Relaxed structures: Ba0.5Ca0.5HfO3/KTaO3 on BaTiO3(001)

Each layer is strained to the substrate's lattice, and an alloy is one ordered cell. In a superlattice, the layers' middles were held while the interfaces relaxed.

Bulk Ba0.5Ca0.5HfO3, strained in its (001) plane, started from a⁻a⁻c⁺ tilts (Ba0.5Ca0.5HfO3), relaxed in r2SCAN:
{"group": "Cmcm", "cell": {"a": 7.989, "b": 7.989, "c": 8.359}, "sites": [["Ba", "4c", 0, 0.013, 0.75], ["Ca", "4c", 0, 0.4854, 0.25], ["Hf", "8d", 0.25, 0.25, 0], ["O", "8e", 0.2063, 0, 0], ["O", "8f", 0, 0.3013, 0.5468], ["O", "8g", 0.2043, 0.2666, 0.25]]}

Bulk Ba0.5Ca0.5HfO3, strained in its (001) plane, started from a⁻a⁻c⁻ tilts (Ba0.5Ca0.5HfO3), relaxed in r2SCAN:
{"group": "P2/c", "cell": {"a": 5.649, "b": 5.649, "c": 8.383, "beta": 90.02}, "sites": [["Ba", "2e", 0, 0.4988, 0.25], ["Ca", "2f", 0.5, 0.0166, 0.75], ["Hf", "2a", 0, 0, 0], ["Hf", "2b", 0.5, 0.5, 0], ["O", "2e", 0, 0.0243, 0.75], ["O", "2f", 0.5, 0.4472, 0.75], ["O", "4g", 0.2017, 0.2986, 0.0117], ["O", "4g", 0.3097, 0.191, 0.4779]]}

A superlattice of the two layers (5 Ba, 6 Ca, 11 Hf, 13 K, 72 O and 13 Ta atoms), relaxed in r2SCAN:
120
Lattice="5.649 0 0 0 5.649 0 0 0 48.9121" pbc="T T T"
Ta 2.808 2.804 0.013
Hf 0.003 5.647 0.032
O 4.333 1.586 0.195
O 1.305 4.075 0.188
O 4.133 4.27 0.227
Ca 0.08 2.722 2.049
O 0.125 0.283 2.12
O 2.578 2.706 2.079
Ba 2.845 5.624 2.084
O 4.571 3.903 3.81
O 3.977 1.138 4.185
Hf 2.844 2.831 4.184
O 1.685 4.491 4.179
Hf 5.643 5.632 4.187
O 1.129 1.7 4.524
Ba 2.748 0.076 6.272
Ca 5.572 2.904 6.252
O 3.178 2.985 6.266
O 5.49 5.294 6.273
O 1.122 1.702 7.967
Hf 0 0 8.359
O 3.99 1.165 8.359
Hf 2.825 2.825 8.359
O 1.659 4.484 8.358
O 4.527 3.947 8.75
O 0.164 0.352 10.448
Ca 0.082 2.742 10.448
O 2.473 2.66 10.448
Ba 2.898 5.575 10.448
O 4.527 3.947 12.146
Hf 0 0 12.538
O 3.99 1.165 12.538
Hf 2.825 2.825 12.538
O 1.659 4.484 12.538
O 1.122 1.702 12.929
Ba 2.751 0.074 14.627
Ca 5.567 2.907 14.627
O 3.176 2.989 14.627
O 5.485 5.297 14.627
O 1.123 1.702 16.327
Hf 5.645 0.004 16.723
O 3.982 1.164 16.722
Hf 2.822 2.828 16.722
O 1.662 4.493 16.725
O 4.526 3.949 17.133
O 0.146 0.353 18.82
O 2.475 2.675 18.82
Ba 2.895 5.581 18.835
Ca 0.065 2.76 18.88
O 4.515 3.958 20.636
Hf 5.647 0.044 20.9
O 3.975 1.202 20.918
Hf 2.774 2.826 20.9
O 1.627 4.502 20.902
O 1.042 1.782 21.235
Ca 5.48 2.964 22.849
K 2.771 0.044 22.968
O 3.056 2.942 23.016
O 5.545 5.41 23.013
O 1.39 1.444 24.817
Ta 5.593 0.011 24.948
O 4.275 1.434 24.919
Ta 2.782 2.853 24.947
O 1.407 4.217 24.936
O 4.252 4.229 25.069
O 0.043 0.029 26.959
K 2.815 0.001 26.967
O 2.804 2.779 26.957
K 5.641 2.824 26.972
O 4.24 4.235 28.935
O 1.416 1.41 28.979
O 4.241 1.408 28.958
Ta 2.819 2.818 28.957
O 1.417 4.233 28.955
Ta 5.648 5.647 28.957
K 0 2.823 30.958
O 2.832 2.827 30.957
K 2.826 5.646 30.959
O 5.647 5.641 30.957
Ta 0 0 32.958
O 1.412 1.412 32.958
O 4.237 1.412 32.958
Ta 2.825 2.825 32.958
O 1.412 4.237 32.958
O 4.237 4.237 32.958
O 0 0 34.952
K 2.825 0 34.952
K 0 2.824 34.952
O 2.824 2.824 34.952
Ta 0 0 36.946
O 1.412 1.412 36.946
O 4.237 1.412 36.946
Ta 2.825 2.825 36.946
O 1.412 4.237 36.946
O 4.237 4.237 36.946
O 0 0 38.94
K 2.824 0 38.94
K 0 2.825 38.94
O 2.825 2.825 38.94
Ta 5.647 0.003 40.941
O 1.412 1.415 40.929
O 4.234 1.416 40.934
Ta 2.822 2.826 40.927
O 1.412 4.237 40.934
O 4.233 4.237 40.937
O 0.003 0.01 42.92
K 2.819 0.005 42.925
O 2.814 2.821 42.934
K 5.645 2.828 42.926
Ta 5.638 0.005 44.937
O 1.41 1.422 44.944
O 4.225 1.416 44.924
Ta 2.819 2.834 44.908
O 1.416 4.241 44.925
O 4.235 4.232 44.896
K 5.646 2.82 46.922
K 2.822 5.644 46.89
O 5.603 5.628 46.88
O 2.852 2.876 46.951
O 1.569 1.316 48.864
